Relaxed surfaces of InTeTa8 (P4/nmm)

Miller indices refer to the conventional cell with roughly a = 3.3 Å, c = 36.4 Å. A slab's termination, or an adsorbate's site, needn't be the most stable one. Unless it was free, the lattice is the bulk crystal's, which may come from another functional.

A (001) slab (2 In, 16 Ta and 2 Te atoms), relaxed in r2SCAN+rVV10 with the first 15 atoms held:
20
Lattice="3.3459 0 0 0 3.3459 0 0 0 47.7523" pbc="T T F"
Ta 0.836 0.836 12.196
Ta 2.509 2.509 13.824
Ta 0.836 0.836 15.437
Ta 2.509 2.509 17.048
Ta 0.836 0.836 18.671
Ta 2.509 2.509 20.297
Ta 0.836 0.836 21.917
Ta 2.509 2.509 23.543
Ta 0.836 0.836 25.166
Ta 2.509 2.509 26.776
Ta 0.836 0.836 28.39
Ta 2.509 2.509 30.017
Ta 0.836 0.836 31.61
Ta 2.509 2.509 33.194
Te 0.836 0.836 34.764
Te 2.509 2.509 7.423
Ta 0.836 0.836 9.045
Ta 2.509 2.509 10.597
In 0.836 0.836 37.942
In 2.509 2.509 40.183

A (113) slab (10 In, 80 Ta and 10 Te atoms), relaxed in r2SCAN+rVV10 with the first 61 atoms held:
100
Lattice="4.7319 0 0 2.3659 36.82 0 0 0 30.5191" pbc="T T F"
Ta 4.732 6.474 11.754
Ta 2.366 19.657 11.933
Ta 2.366 8.071 12.068
In 4.732 32.746 12.093
Ta 4.732 21.237 12.243
Ta 4.732 9.654 12.379
In 2.366 34.965 12.529
Ta 2.366 22.82 12.554
Ta 2.366 11.234 12.689
Ta 4.732 24.417 12.868
Ta 4.732 12.827 13.002
Te 4.732 1.361 13.161
Ta 2.366 25.98 13.175
Ta 2.366 14.423 13.316
Ta 2.366 2.901 13.463
Ta 4.732 27.534 13.48
Ta 4.732 16.012 13.628
Ta 4.732 4.455 13.769
Te 2.366 29.074 13.783
Ta 2.366 17.608 13.941
Ta 2.366 6.018 14.076
Ta 4.732 19.201 14.254
Ta 4.732 7.615 14.389
In 2.366 32.29 14.415
Ta 2.366 20.781 14.565
Ta 2.366 9.198 14.7
Ta 4.732 22.364 14.876
In 4.732 34.509 14.851
Ta 4.732 10.778 15.011
Ta 2.366 23.961 15.19
Ta 2.366 12.371 15.324
Te 2.366 0.904 15.482
Ta 4.732 25.524 15.497
Ta 4.732 13.966 15.637
Ta 4.732 2.445 15.785
Ta 2.366 27.078 15.802
Ta 2.366 15.556 15.95
Ta 2.366 3.999 16.09
Te 4.732 28.618 16.104
Ta 4.732 17.152 16.263
Ta 4.732 5.562 16.397
Ta 2.366 18.745 16.576
Ta 2.366 7.159 16.711
In 4.732 31.834 16.736
Ta 4.732 20.325 16.886
Ta 4.732 8.742 17.022
Ta 2.366 21.908 17.197
In 2.366 34.053 17.172
Ta 2.366 10.322 17.332
Ta 4.732 23.505 17.511
Ta 4.732 11.915 17.645
Te 4.732 0.448 17.804
Ta 2.366 25.068 17.818
Ta 2.366 13.51 17.959
Ta 2.366 1.988 18.106
Ta 4.732 26.622 18.123
Ta 4.732 15.1 18.271
Ta 4.732 3.543 18.412
Te 2.366 28.162 18.426
Ta 2.366 16.695 18.584
Ta 2.366 5.106 18.719
Te 4.732 3.234 7.6
Ta 2.366 4.095 8.819
In 4.734 32.136 9.082
Ta 4.732 5.569 9.162
In 2.37 34.219 9.315
Ta 2.366 6.977 9.546
Ta 4.732 8.595 9.869
Ta 2.366 10.103 10.167
Ta 4.732 11.675 10.492
Te 2.367 1.903 10.581
In 4.734 35.515 10.557
Ta 2.365 13.276 10.815
Ta 4.733 3.422 11.016
In 2.369 31.205 10.996
Ta 4.731 14.841 11.121
Ta 2.366 4.935 11.431
Ta 2.365 16.455 11.441
Ta 4.732 18.046 11.739
Ta 4.731 6.74 18.93
Ta 4.732 18.267 18.853
Ta 2.367 19.836 19.131
Ta 2.366 8.287 19.228
Ta 4.733 21.409 19.444
Ta 4.733 9.894 19.531
Ta 2.367 11.486 19.835
Ta 2.367 22.983 19.756
Ta 4.733 13.065 20.147
Ta 4.733 24.55 20.139
Ta 2.367 14.677 20.462
Ta 2.367 26.04 20.563
Ta 4.733 16.241 20.767
Te 4.733 27.546 21.031
Ta 2.366 17.834 21.086
Ta 4.732 19.385 21.388
Ta 2.366 20.867 21.662
Ta 4.732 22.467 21.989
Ta 2.366 23.866 22.372
Ta 4.732 25.325 22.765
Te 2.367 26.145 24.008
